Relaxed surfaces of Ca2Pd2Pt2P3 (I-4m2)

Miller indices refer to the conventional cell with roughly a = 4.1 Å, c = 19.2 Å. A slab's termination, or an adsorbate's site, needn't be the most stable one. Unless it was free, the lattice is the bulk crystal's, which may come from another functional.

A (114) slab with O added as an adsorbate (6 Ca, 1 O, 9 P, 6 Pd and 6 Pt atoms), relaxed in r2SCAN with the first 16 atoms held:
28
Lattice="5.8073 0 0 2.9037 11.1621 0 0 0 21.363" pbc="T T F"
Pt 6.002 5.114 6.404
P 2.856 10.728 6.627
P 1.406 3.254 6.82
Ca 2.945 6.054 6.911
Ca 2.883 0.582 7.043
Pd 7.255 8.99 7.141
Pd 4.327 9.05 7.157
P 5.749 7.09 7.39
Pt 5.751 1.629 7.554
Pt 2.903 3.407 8.573
P 5.82 9.394 9.058
Ca 5.814 4.476 9.265
P 4.401 1.804 9.432
Pd 4.349 7.392 9.44
Pd 7.252 7.379 9.423
Ca 2.91 10.295 9.598
P 2.934 5.369 9.825
Pt 2.857 0.229 10.287
Pt 5.742 2.001 11.312
P 2.9 7.735 11.51
Pd 1.499 5.74 11.727
Pd 4.402 5.769 11.744
Ca 5.858 8.716 11.956
P 1.511 0.515 12.185
Ca 2.989 2.98 12.157
P 5.856 4.062 12.217
Pt 3.097 9.846 12.329
O 2.376 1.142 13.308

A (114) slab with O added as an adsorbate (6 Ca, 1 O, 9 P, 6 Pd and 6 Pt atoms), relaxed in r2SCAN with the first 16 atoms held:
28
Lattice="5.8073 0 0 2.9037 11.1621 0 0 0 21.363" pbc="T T F"
Pt 6.002 5.114 6.404
P 2.856 10.728 6.627
P 1.406 3.254 6.82
Ca 2.945 6.054 6.911
Ca 2.883 0.582 7.043
Pd 7.255 8.99 7.141
Pd 4.327 9.05 7.157
P 5.749 7.09 7.39
Pt 5.751 1.629 7.554
Pt 2.903 3.407 8.573
P 5.82 9.394 9.058
Ca 5.814 4.476 9.265
P 4.401 1.804 9.432
Pd 4.349 7.392 9.44
Pd 7.252 7.379 9.423
Ca 2.91 10.295 9.598
P 2.922 5.377 9.77
Pt 2.934 0.204 10.299
Pt 5.781 1.954 11.298
P 2.899 7.69 11.4
Pd 1.53 5.754 11.714
Pd 4.406 5.755 11.753
Ca 2.817 3 11.991
Ca 5.906 8.742 11.957
P 1.43 0.336 12.062
P 5.74 3.981 12.299
Pt 3.141 9.621 12.46
O 1.179 4.107 13.268

A (114) slab (6 Ca, 9 P, 6 Pd and 6 Pt atoms), relaxed in r2SCAN with the first 16 atoms held:
27
Lattice="5.8073 0 0 2.9037 11.1621 0 0 0 21.363" pbc="T T F"
Pt 6.002 5.114 6.404
P 2.856 10.728 6.627
P 1.406 3.254 6.82
Ca 2.945 6.054 6.911
Ca 2.883 0.582 7.043
Pd 7.255 8.99 7.141
Pd 4.327 9.05 7.157
P 5.749 7.09 7.39
Pt 5.751 1.629 7.554
Pt 2.903 3.407 8.573
P 5.82 9.394 9.058
Ca 5.814 4.476 9.265
P 4.401 1.804 9.432
Pd 4.349 7.392 9.44
Pd 7.252 7.379 9.423
Ca 2.91 10.295 9.598
P 2.918 5.376 9.806
Pt 2.903 0.203 10.29
Pt 5.755 1.984 11.307
P 2.843 7.681 11.469
Pd 7.234 5.725 11.711
Pd 4.35 5.781 11.724
Ca 2.885 3.027 11.82
P 1.405 0.355 12.044
Ca 5.849 8.72 11.952
P 5.763 4.046 12.236
Pt 3.099 9.657 12.459

A (114) slab with OH added as an adsorbate (6 Ca, 1 H, 1 O, 9 P, 6 Pd and 6 Pt atoms), relaxed in r2SCAN with the first 16 atoms held:
29
Lattice="5.8073 0 0 2.9037 11.1621 0 0 0 21.363" pbc="T T F"
Pt 6.002 5.114 6.404
P 2.856 10.728 6.627
P 1.406 3.254 6.82
Ca 2.945 6.054 6.911
Ca 2.883 0.582 7.043
Pd 7.255 8.99 7.141
Pd 4.327 9.05 7.157
P 5.749 7.09 7.39
Pt 5.751 1.629 7.554
Pt 2.903 3.407 8.573
P 5.82 9.394 9.058
Ca 5.814 4.476 9.265
P 4.401 1.804 9.432
Pd 4.349 7.392 9.44
Pd 7.252 7.379 9.423
Ca 2.91 10.295 9.598
P 2.922 5.386 9.817
Pt 2.906 0.202 10.263
Pt 5.77 1.976 11.296
P 2.896 7.739 11.413
Pd 7.275 5.74 11.719
Pd 4.359 5.754 11.742
Ca 2.891 2.994 11.823
P 1.343 0.216 11.968
Ca 5.756 8.716 12.135
P 5.814 4.044 12.216
Pt 2.911 9.713 12.584
O 7.063 9.071 13.818
H 7.133 9.447 14.696

A (114) slab with OH added as an adsorbate (6 Ca, 1 H, 1 O, 9 P, 6 Pd and 6 Pt atoms), relaxed in r2SCAN with the first 16 atoms held:
29
Lattice="5.8073 0 0 2.9037 11.1621 0 0 0 21.363" pbc="T T F"
Pt 6.002 5.114 6.404
P 2.856 10.728 6.627
P 1.406 3.254 6.82
Ca 2.945 6.054 6.911
Ca 2.883 0.582 7.043
Pd 7.255 8.99 7.141
Pd 4.327 9.05 7.157
P 5.749 7.09 7.39
Pt 5.751 1.629 7.554
Pt 2.903 3.407 8.573
P 5.82 9.394 9.058
Ca 5.814 4.476 9.265
P 4.401 1.804 9.432
Pd 4.349 7.392 9.44
Pd 7.252 7.379 9.423
Ca 2.91 10.295 9.598
P 2.919 5.345 9.9
Pt 2.915 0.202 10.281
Pt 5.787 1.924 11.264
P 2.863 7.692 11.38
Pd 7.247 5.748 11.731
Pd 4.344 5.782 11.74
Ca 2.9 3.012 11.838
P 1.442 0.346 12.062
Ca 5.878 8.705 12.077
P 5.773 3.958 12.239
Pt 3.093 9.648 12.407
O 5.808 6.845 13.203
H 5.801 6.337 14.016

A (114) slab (6 Ca, 9 P, 6 Pd and 6 Pt atoms), relaxed in HSE06+D4 with the first 16 atoms held:
27
Lattice="5.8073 0 0 2.9037 11.1621 0 0 0 21.363" pbc="T T F"
Pt 6.002 5.114 6.404
P 2.856 10.728 6.627
P 1.406 3.254 6.82
Ca 2.945 6.054 6.911
Ca 2.883 0.582 7.043
Pd 7.255 8.99 7.141
Pd 4.327 9.05 7.157
P 5.749 7.09 7.39
Pt 5.751 1.629 7.554
Pt 2.903 3.407 8.573
P 5.82 9.394 9.058
Ca 5.814 4.476 9.265
P 4.401 1.804 9.432
Pd 4.349 7.392 9.44
Pd 7.252 7.379 9.423
Ca 2.91 10.295 9.598
P 2.928 5.389 9.807
Pt 2.896 0.215 10.266
Pt 5.801 1.956 11.259
P 2.856 7.662 11.409
Pd 7.252 5.712 11.696
Pd 4.342 5.751 11.719
Ca 2.913 3.017 11.789
Ca 5.848 8.691 11.908
P 1.393 0.307 12.005
P 5.785 4.029 12.148
Pt 3.123 9.608 12.468

A (114) slab with O added as an adsorbate (6 Ca, 1 O, 9 P, 6 Pd and 6 Pt atoms), relaxed in HSE06+D4 with the first 16 atoms held:
28
Lattice="5.8073 0 0 2.9037 11.1621 0 0 0 21.363" pbc="T T F"
Pt 6.002 5.114 6.404
P 2.856 10.728 6.627
P 1.406 3.254 6.82
Ca 2.945 6.054 6.911
Ca 2.883 0.582 7.043
Pd 7.255 8.99 7.141
Pd 4.327 9.05 7.157
P 5.749 7.09 7.39
Pt 5.751 1.629 7.554
Pt 2.903 3.407 8.573
P 5.82 9.394 9.058
Ca 5.814 4.476 9.265
P 4.401 1.804 9.432
Pd 4.349 7.392 9.44
Pd 7.252 7.379 9.423
Ca 2.91 10.295 9.598
P 2.935 5.383 9.824
Pt 2.856 0.239 10.254
Pt 5.766 1.978 11.281
P 2.907 7.712 11.462
Pd 1.521 5.716 11.715
Pd 4.418 5.737 11.724
Ca 5.822 8.658 11.909
P 1.52 0.487 12.148
Ca 3.015 2.937 12.142
P 5.882 4.041 12.146
Pt 3.09 9.838 12.294
O 2.393 1.089 13.267

A (114) slab with OH added as an adsorbate (6 Ca, 1 H, 1 O, 9 P, 6 Pd and 6 Pt atoms), relaxed in HSE06+D4 with the first 16 atoms held:
29
Lattice="5.8073 0 0 2.9037 11.1621 0 0 0 21.363" pbc="T T F"
Pt 6.002 5.114 6.404
P 2.856 10.728 6.627
P 1.406 3.254 6.82
Ca 2.945 6.054 6.911
Ca 2.883 0.582 7.043
Pd 7.255 8.99 7.141
Pd 4.327 9.05 7.157
P 5.749 7.09 7.39
Pt 5.751 1.629 7.554
Pt 2.903 3.407 8.573
P 5.82 9.394 9.058
Ca 5.814 4.476 9.265
P 4.401 1.804 9.432
Pd 4.349 7.392 9.44
Pd 7.252 7.379 9.423
Ca 2.91 10.295 9.598
P 2.929 5.359 9.903
Pt 2.914 0.212 10.257
Pt 5.821 1.903 11.217
P 2.857 7.663 11.341
Pd 7.252 5.739 11.704
Pd 4.339 5.77 11.735
Ca 2.919 3.007 11.804
P 1.428 0.303 12.009
Ca 5.86 8.665 12.028
P 5.785 3.942 12.178
Pt 3.112 9.603 12.406
O 5.809 6.801 13.142
H 5.812 6.334 13.976

A (114) slab with OH added as an adsorbate (6 Ca, 1 H, 1 O, 9 P, 6 Pd and 6 Pt atoms), relaxed in HSE06+D4 with the first 16 atoms held:
29
Lattice="5.8073 0 0 2.9037 11.1621 0 0 0 21.363" pbc="T T F"
Pt 6.002 5.114 6.404
P 2.856 10.728 6.627
P 1.406 3.254 6.82
Ca 2.945 6.054 6.911
Ca 2.883 0.582 7.043
Pd 7.255 8.99 7.141
Pd 4.327 9.05 7.157
P 5.749 7.09 7.39
Pt 5.751 1.629 7.554
Pt 2.903 3.407 8.573
P 5.82 9.394 9.058
Ca 5.814 4.476 9.265
P 4.401 1.804 9.432
Pd 4.349 7.392 9.44
Pd 7.252 7.379 9.423
Ca 2.91 10.295 9.598
P 2.928 5.395 9.819
Pt 2.897 0.218 10.231
Pt 5.795 1.959 11.26
P 2.901 7.71 11.366
Pd 4.371 5.739 11.734
Pd 7.287 5.726 11.698
Ca 2.914 2.984 11.8
P 1.335 0.18 11.927
P 5.833 4.03 12.147
Ca 5.74 8.705 12.079
Pt 2.887 9.691 12.535
O 7.06 9.01 13.741
H 7.152 9.307 14.643

A (114) slab (10 Ca, 15 P, 10 Pd and 10 Pt atoms), relaxed in r2SCAN:
45
Lattice="5.8073 0 0 2.9037 11.1621 0 0 0 26.3225" pbc="T T F"
Pt 5.968 5.067 7.722
P 2.876 10.699 7.849
P 1.437 3.25 8.088
Ca 2.94 6.032 8.223
Ca 2.89 0.576 8.251
Pd 4.344 9.021 8.38
Pd 7.258 8.968 8.364
Pt 5.771 1.612 8.739
P 5.759 7.063 8.669
Pt 2.895 3.444 9.869
P 5.82 9.356 10.28
P 4.388 1.804 10.582
Ca 5.823 4.512 10.611
Pd 4.355 7.394 10.718
Pd 7.242 7.374 10.695
Ca 2.9 10.264 10.802
P 2.924 5.388 11.178
Pt 2.911 0.194 11.404
Pt 5.782 1.962 12.43
P 2.873 7.826 12.678
Ca 2.885 3.02 13.06
P 1.416 0.294 13.161
Pd 4.352 5.864 13.153
Pd 7.256 5.886 13.169
Ca 5.789 8.729 13.263
P 5.777 3.924 13.645
Pt 2.879 9.787 13.893
Pt 2.911 0.394 14.918
P 5.828 6.361 15.145
Ca 5.804 1.486 15.521
Pd 1.451 4.355 15.605
Pd 4.338 4.376 15.627
Ca 2.919 7.238 15.712
P 7.292 9.945 15.74
P 2.916 2.393 16.043
Pt 5.798 8.306 16.454
Pt 2.868 10.138 17.583
P 2.855 4.686 17.654
Pd 1.44 2.728 17.942
Pd 4.354 2.782 17.959
Ca 2.89 0.012 18.071
Ca 5.844 5.717 18.099
P 4.34 8.5 18.235
P 5.779 1.051 18.473
Pt 3.065 6.682 18.601

A (112) slab (16 Ca, 24 P, 16 Pd and 16 Pt atoms), relaxed in r2SCAN:
72
Lattice="5.8073 0 0 0 19.9299 0 0 0 26.1306" pbc="T T F"
P 4.318 4.926 7.527
P 2.922 11.037 7.932
P 2.928 1.26 8.123
Ca 0.018 2.371 8.209
Ca 5.558 12.341 8.326
Pt 2.892 3.473 8.517
Pt 2.531 13.169 8.487
Pd 1.456 9.59 8.978
Pd 4.338 9.605 9.04
Pd 1.483 19.615 8.994
Pd 4.401 19.678 9.017
Pt 5.761 5.571 9.151
Pt 0.348 15.661 9.202
Ca 2.883 6.758 9.479
Ca 3.048 16.733 9.582
P 0.017 7.758 9.829
P 0.01 17.819 9.78
P 1.457 4.147 10.184
P 1.466 14.04 10.261
P 0.052 0.55 10.784
P 5.802 10.425 10.786
Ca 2.935 1.541 11.078
Ca 2.876 11.444 11.053
Pt 0.036 2.756 11.417
Pt 5.775 12.658 11.365
Pd 1.458 8.683 11.688
Pd 4.366 8.674 11.703
Pd 1.5 18.669 11.671
Pd 4.413 18.675 11.688
Pt 2.932 14.696 11.911
Pt 2.845 4.7 11.957
Ca 5.778 5.924 12.294
Ca 0.038 15.877 12.292
P 2.898 6.915 12.602
P 2.956 16.913 12.638
P 4.329 3.303 13.066
P 4.329 13.242 13.065
P 2.898 9.631 13.528
P 2.956 19.562 13.493
Ca 0.038 0.669 13.839
Ca 5.778 10.621 13.837
Pt 2.932 1.85 14.219
Pt 2.845 11.845 14.174
Pd 1.458 7.862 14.443
Pd 4.366 7.871 14.428
Pd 4.413 17.8 14.442
Pd 1.5 17.806 14.459
Pt 0.036 13.79 14.714
Pt 5.775 3.887 14.765
Ca 2.876 5.102 15.078
Ca 2.935 15.005 15.052
P 5.802 6.12 15.345
P 0.052 15.995 15.347
P 1.466 2.506 15.87
P 1.457 12.399 15.947
P 0.017 8.787 16.302
P 0.01 18.657 16.35
Ca 3.048 19.742 16.549
Ca 2.883 9.787 16.652
Pt 0.348 0.884 16.929
Pt 5.761 10.975 16.98
Pd 4.338 6.94 17.091
Pd 4.401 16.798 17.114
Pd 1.483 16.86 17.136
Pd 1.456 6.956 17.153
Pt 2.531 3.377 17.644
Pt 2.892 13.072 17.614
Ca 5.558 4.205 17.804
Ca 0.018 14.175 17.922
P 2.928 15.286 18.007
P 2.922 5.509 18.198
P 4.318 11.619 18.603

A (116) slab (10 Ca, 15 P, 10 Pd and 10 Pt atoms), relaxed in r2SCAN with the first 18 atoms held:
45
Lattice="5.8073 0 0 0 12.9132 0 0 0 25.6129" pbc="T T F"
P 0 8.075 10.964
Pd 1.452 6.047 11.077
Pd 4.355 6.068 11.096
P 2.904 4.04 11.209
Ca 2.904 8.851 11.672
Pt 0 0.379 11.797
P 1.452 11.535 12.158
Pt 0 9.778 12.519
Ca 2.904 1.305 12.644
P 2.904 6.117 13.107
Pd 1.452 4.109 13.239
Pd 4.355 4.088 13.22
P 0 2.081 13.352
Ca 0 6.892 13.816
Pt 2.904 11.333 13.94
P 4.355 9.576 14.302
Pt 2.904 7.819 14.663
Ca 0 12.26 14.787
Pt 0.153 4.297 7.686
P 1.353 2.395 7.867
Pt 5.147 1.582 8.253
Ca 2.957 5.165 8.405
P 2.916 9.874 8.908
P 0.002 6.101 9
Pd 1.456 8.075 9.03
Pd 4.364 8.091 9.046
Ca 0.009 10.885 9.459
Pt 2.821 2.353 9.576
P 4.28 0.556 10.078
Pt 2.837 11.68 10.282
Ca 5.805 3.299 10.547
P 5.786 4.094 15.224
Pd 1.489 2.137 15.331
Pd 4.349 2.089 15.326
P 2.929 0.137 15.461
Ca 2.978 4.939 15.992
Pt 5.769 9.44 16.174
P 1.446 7.698 16.498
Pt 0.218 5.79 16.647
Ca 2.909 10.303 16.908
Pd 1.477 0.134 17.38
Pd 4.337 0.146 17.44
P 2.925 2.249 17.483
P 5.802 11.281 17.513
Ca 0.036 2.851 17.865

A (110) slab (8 Ca, 12 P, 8 Pd and 8 Pt atoms), relaxed in r2SCAN:
36
Lattice="5.8073 0 0 -2.9037 9.5325 0 0 0 26.6346" pbc="T T F"
P 2.974 1.108 7.622
Pt 2.638 3.297 7.582
Ca -0.135 2.444 7.654
P 1.486 4.747 8.888
Pd 1.51 0.052 9.046
Pd 4.374 0.101 9.12
Pt 2.91 5.838 10.332
Ca 0.032 7.043 10.335
Pt -0.006 3.75 10.377
P 2.973 8.12 10.391
P 0.026 1.443 10.529
Ca 2.894 2.487 10.468
P 4.319 4.783 11.826
Pd 1.507 0.006 11.882
Pd 1.502 9.529 11.906
Pt 0.001 5.79 13.283
Ca 2.908 7.046 13.277
P 0.033 8.093 13.273
P 2.937 1.44 13.361
Ca 0.004 2.487 13.358
Pt 2.904 3.742 13.351
Pd 4.406 0.003 14.73
P 1.416 4.75 14.809
Pd -1.397 9.527 14.753
P 2.93 8.09 16.106
P 0.068 1.413 16.245
Ca -0.01 7.045 16.167
Ca 2.935 2.489 16.3
Pt 0.005 3.695 16.301
Pt 2.898 5.783 16.256
Pd 1.471 9.431 17.516
Pd -1.394 9.481 17.588
P -1.419 4.785 17.747
Ca 2.768 7.087 18.981
P 0.07 8.423 19.012
Pt -0.267 6.235 19.053
